Relaxed point defects in Cu2ZnSiS4 (Pc)

Each is one defect in a periodic cell, named by the atoms that it adds and removes. Nearby atoms may have rearranged, and its site needn't be the most stable one. Unless it was free, the lattice is the bulk crystal's, which may come from another functional.

One S vacancy (Cu16S31Si8Zn8), relaxed in r2SCAN:
63
Lattice="-6.109 6.3682 7.3727 12.2181 0 -14.7454 -6.1147 -6.3682 -7.3745" pbc="T T T"
Zn 6.119 -2.124 -16.652
Cu 2.973 -4.3 -16.563
S 3.767 -2.129 -16.58
S 0.932 -1.122 -14.754
Si 3.077 -1.105 -14.802
S 7.037 -1.139 -14.761
Si 9.188 -1.118 -14.774
S 3.833 -2.056 -13.011
S 0.726 -4.291 -12.872
Cu -0.036 -2.121 -12.931
Cu 6.129 -2.032 -12.85
S -2.117 -5.261 -11.064
S 0.761 -0.951 -11.127
Cu 3.044 -0.995 -11.077
S 7.068 -0.815 -11.115
Si -0.28 0.961 -11.09
S 3.985 1.103 -11.061
Si 6.13 1.102 -11.108
Cu -2.498 0.041 -10.961
S 0.639 2.003 -9.374
Cu -3.063 -4.178 -9.282
Zn 0.019 -2.108 -9.268
S -2.33 -1.951 -9.268
S 6.839 2.082 -9.326
Zn 6.084 4.305 -9.27
Cu 2.937 2.041 -9.235
S 3.742 4.232 -9.18
S -2.271 0.907 -7.451
Si 3.085 -1.155 -7.371
S -5.181 -1.135 -7.365
Si -3.034 -1.108 -7.423
S 0.938 -1.131 -7.37
S 3.8 0.88 -7.415
Cu 0.026 0.99 -7.388
Cu 6.088 0.965 -7.404
S -2.328 -2.121 -5.66
Cu -0.052 -2.117 -5.559
Zn -3.039 2.092 -5.574
Zn 3.073 2.125 -5.562
S 3.804 4.354 -5.607
Cu -6.156 -2.144 -5.548
S 0.719 2.12 -5.483
S -5.507 -4.344 -5.437
S -5.344 -0.931 -3.761
S 0.76 -0.907 -3.757
Cu -3.055 -1.002 -3.728
Si -6.076 1.083 -3.721
S -2.121 1.103 -3.682
Si 0.033 1.11 -3.717
S -5.352 2.046 -1.935
S 0.76 2.09 -1.944
Zn 0.059 4.334 -1.946
Cu -3.062 2.086 -1.834
S -2.304 4.266 -1.799
S -8.42 0.924 -0.087
S -2.303 0.903 -0.011
Cu -6.128 0.964 0.002
Cu -0.013 0.987 -0.03
Zn -9.269 2.022 1.809
S -2.319 4.198 1.781
S -5.369 2.1 1.886
Zn -3.006 1.892 2.021
Cu -3.06 5.379 3.643
